Relaxed point defects in Be2Ge2AsP3 (C2)

Each is one defect in a periodic cell, named by the atoms that it adds and removes. Nearby atoms may have rearranged, and its site needn't be the most stable one. Unless it was free, the lattice is the bulk crystal's, which may come from another functional.

B in place of one Ge atom (As6BBe12Ge11P18, charge -1), loosely relaxed in r2SCAN:
48
Lattice="3.5368 -7.8521 4.6881 3.5368 7.8521 4.6881 -4.6654 0 9.3873" pbc="T T T"
P 1.059 1.516 3.413
P 1.126 -3.893 3.64
Be -0.473 0.055 4.048
As 3.513 -1.392 4.668
As 3.611 -6.495 4.91
Be 1.708 2.612 5.221
Be 1.78 -2.671 5.339
P 0.11 -1.281 5.733
B 4.139 -5.142 6.5
Ge 4.134 0.072 6.482
Ge 4.136 5.303 6.48
P 2.606 -3.907 6.968
P 2.351 1.492 6.997
P 2.374 6.725 7.038
Ge 0.711 -5.159 7.559
Ge 0.608 0.064 7.585
Ge 0.611 5.303 7.597
P -1.138 -3.889 8.297
P 4.697 -1.248 8.335
P -1.22 1.331 8.322
Be 3.052 -2.651 8.717
Be -2.918 0.032 8.821
Be 2.983 2.617 8.766
As 1.208 -6.683 9.378
As 1.228 -1.456 9.357
As 1.15 3.8 9.403
Be -0.595 -2.615 9.987
Be 5.323 0.053 9.997
Be -0.701 2.625 10.022
P 3.611 -3.887 10.436
P -2.253 -1.268 10.446
P 3.615 1.336 10.435
Ge 1.791 -5.169 11.168
Ge 1.798 0.049 11.171
Ge 1.799 5.325 11.167
P 0.027 -3.747 11.731
P 0.043 1.485 11.729
P 0.002 6.706 11.751
Ge -1.769 5.245 12.248
Ge -1.78 0.138 12.271
Ge -1.7 -5.185 12.366
P 2.315 -1.3 13.029
Be 0.646 -2.668 13.512
Be 0.721 2.621 13.469
As -1.113 3.801 14.071
Be 2.928 -0.013 14.693
P 1.04 -4.042 15.21
P 1.296 1.35 15.172

B in place of one Ge atom (As6BBe12Ge11P18, charge +1), loosely relaxed in r2SCAN:
48
Lattice="3.5368 -7.8521 4.6881 3.5368 7.8521 4.6881 -4.6654 0 9.3873" pbc="T T T"
P 1.115 1.483 3.49
Be -0.468 0.051 4.063
As 3.296 -6.177 5.088
Be 1.783 -2.654 5.227
Be 1.739 2.616 5.251
P 0.126 -1.294 5.735
P 0.095 3.959 5.761
Ge 4.09 5.336 6.436
P 2.532 -4.288 6.527
Ge 4.126 0.091 6.473
B 4.373 -5.134 6.636
P 2.358 1.502 7.013
P 2.358 6.748 7.049
Ge 0.639 -5.27 7.548
Ge 0.62 0.067 7.565
Ge 0.612 5.319 7.616
P -1.137 -3.905 8.296
P 4.748 -1.206 8.318
P -1.212 1.363 8.325
P 4.609 4.007 8.265
Be -2.659 -0.154 8.714
Be 2.978 2.619 8.763
Be 3.151 -2.391 9.034
As 1.177 -1.459 9.343
As 1.22 -6.694 9.394
As 1.171 3.803 9.4
Be -0.602 -2.639 9.97
Be -0.65 2.624 10.03
Be 5.233 0.045 10.064
P 3.518 1.291 10.424
P -2.269 -1.252 10.468
Ge 1.784 -5.154 11.158
Ge 1.741 0.013 11.192
Ge 1.832 5.301 11.16
P 0.041 -3.721 11.732
P 0.037 1.485 11.738
P 0.026 6.709 11.729
Ge -1.741 -5.087 12.302
Ge -1.746 0.13 12.297
Ge -1.72 5.254 12.276
P 2.313 -1.302 13.044
Be 0.666 -2.665 13.522
Be 0.729 2.611 13.475
As -1.123 -1.405 14.061
As -1.103 3.803 14.072
Be 2.933 -0.004 14.692
P 1.14 -4.006 15.231
P 1.303 1.348 15.183
